Relaxed structures: I4/mcm FeSn2(101) on P63/mmc Be(10-11)

1 cell of FeSn2(101) on 6 of Be(10-11), with [010] along [1-210]; the film is strained by +3.5% and −3.3% in the plane and −0.1% along its normal. The learned potential PET-MAD placed the film on the substrate, for up to three pairs of terminations. DFT then relaxed up to 6 Å on each side of the interface, with the rest of the substrate held and the rest of the film rigid, and the same atoms of each slab alone.

The interface (72 Be, 12 Fe and 24 Sn atoms), relaxed in r2SCAN+rVV10:
108
Lattice="-6.7842 0 0 0 -8.1512 0 0 0 34.56" pbc="T T F"
Be -4.526 -4.212 6.552
Be -2.265 -4.212 6.552
Be -0.004 -4.212 6.552
Be -5.657 -0.136 6.552
Be -3.396 -0.136 6.552
Be -1.134 -0.136 6.552
Be -5.659 -6.058 6.784
Be -3.398 -6.058 6.784
Be -1.136 -6.058 6.784
Be -4.528 -1.982 6.784
Be -2.267 -1.982 6.784
Be -0.006 -1.982 6.784
Be -4.526 -7.341 8.198
Be -2.264 -7.341 8.198
Be -0.003 -7.341 8.198
Be -5.656 -3.265 8.198
Be -3.395 -3.265 8.198
Be -1.134 -3.265 8.198
Be -4.525 -5.15 8.544
Be -2.264 -5.15 8.544
Be -0.002 -5.15 8.544
Be -5.656 -1.074 8.544
Be -3.395 -1.074 8.544
Be -1.133 -1.074 8.544
Be -5.656 -6.428 9.934
Be -3.395 -6.428 9.934
Be -1.133 -6.428 9.934
Be -4.525 -2.352 9.934
Be -2.264 -2.352 9.934
Be -0.003 -2.352 9.934
Be -5.655 -4.228 10.239
Be -3.393 -4.228 10.239
Be -1.132 -4.228 10.239
Be -4.524 -0.153 10.239
Be -2.263 -0.153 10.239
Be -0.001 -0.153 10.239
Be -6.782 -5.491 11.656
Be -4.518 -5.498 11.657
Be -2.269 -5.494 11.656
Be -5.661 -1.418 11.656
Be -3.39 -1.415 11.656
Be -1.126 -1.423 11.657
Be -5.655 -7.373 11.947
Be -2.263 -3.297 11.947
Be -3.392 -7.373 11.95
Be -1.132 -7.375 11.968
Be -4.524 -3.3 11.968
Be 0 -3.297 11.95
Be -1.119 -4.553 13.336
Be -4.511 -0.477 13.336
Be -5.69 -4.57 13.358
Be -3.367 -4.562 13.373
Be -6.759 -0.486 13.373
Be -2.298 -0.494 13.358
Be -6.77 -6.439 13.665
Be -4.521 -6.446 13.711
Be -2.273 -6.441 13.676
Be -5.665 -2.366 13.676
Be -3.378 -2.364 13.665
Be -1.129 -2.371 13.711
Be -1.165 -7.747 14.963
Be -4.557 -3.671 14.963
Be -5.621 -7.718 15.104
Be -2.229 -3.642 15.104
Be -3.406 -7.696 15.176
Be -0.014 -3.62 15.176
Be -1.135 -5.521 15.295
Be -4.527 -1.445 15.295
Be -5.626 -5.473 15.374
Be -3.353 -5.433 15.386
Be -6.745 -1.358 15.386
Be -2.234 -1.398 15.374
Sn -0.206 -7.015 17.161
Sn -3.598 -2.94 17.161
Fe -1.471 -4.635 17.37
Fe -4.863 -0.56 17.37
Sn -3.661 -6.315 17.695
Sn -0.269 -2.239 17.695
Sn -5.832 -4.69 19.051
Sn -2.439 -0.615 19.051
Fe -1.38 -6.267 19.466
Fe -4.772 -2.192 19.466
Sn -5.847 -7.887 19.88
Sn -2.455 -3.811 19.88
Sn -3.673 -6.298 21.163
Sn -0.28 -2.223 21.163
Fe -1.364 -7.889 21.53
Fe -4.756 -3.814 21.53
Sn -0.268 -5.386 21.894
Sn -3.66 -1.31 21.894
Sn -5.857 -7.884 23.254
Sn -2.465 -3.808 23.254
Fe -4.764 -5.408 23.62
Fe -1.371 -1.333 23.62
Sn -2.465 -7.008 23.986
Sn -5.857 -2.932 23.986
Sn -0.278 -5.419 25.312
Sn -3.67 -1.343 25.312
Fe -4.764 -7.018 25.678
Fe -1.371 -2.943 25.678
Sn -3.67 -4.543 26.043
Sn -0.278 -0.467 26.043
Sn -2.465 -7.029 27.37
Sn -5.857 -2.953 27.37
Fe -1.371 -4.553 27.735
Fe -4.764 -0.478 27.735
Sn -5.857 -6.153 28.101
Sn -2.465 -2.077 28.101

The strained slab of I4/mcm FeSn2(101) alone (12 Fe and 24 Sn atoms), relaxed in r2SCAN+rVV10:
36
Lattice="-6.7842 0 0 0 -8.1512 0 0 0 25.6" pbc="T T F"
Sn -6.736 -7.033 7.277
Sn -3.344 -2.958 7.277
Sn -3.458 -6.359 7.72
Sn -0.066 -2.283 7.72
Fe -1.324 -4.77 7.814
Fe -4.716 -0.694 7.814
Sn -5.7 -4.713 9.158
Sn -2.308 -0.637 9.158
Fe -1.293 -6.342 9.752
Fe -4.686 -2.266 9.752
Sn -5.802 -7.912 10.071
Sn -2.41 -3.836 10.071
Sn -3.613 -6.352 11.323
Sn -0.221 -2.276 11.323
Fe -1.285 -7.949 11.783
Fe -4.677 -3.873 11.783
Sn -0.178 -5.429 12.081
Sn -3.57 -1.353 12.081
Sn -5.795 -7.93 13.463
Sn -2.403 -3.854 13.463
Fe -4.702 -5.454 13.829
Fe -1.31 -1.379 13.829
Sn -2.403 -7.054 14.194
Sn -5.795 -2.978 14.194
Sn -0.216 -5.465 15.521
Sn -3.608 -1.389 15.521
Fe -4.702 -7.064 15.886
Fe -1.31 -2.989 15.886
Sn -3.608 -4.589 16.252
Sn -0.216 -0.513 16.252
Sn -2.403 -7.075 17.578
Sn -5.795 -2.999 17.578
Fe -1.31 -4.599 17.944
Fe -4.702 -0.524 17.944
Sn -5.795 -6.199 18.31
Sn -2.403 -2.123 18.31
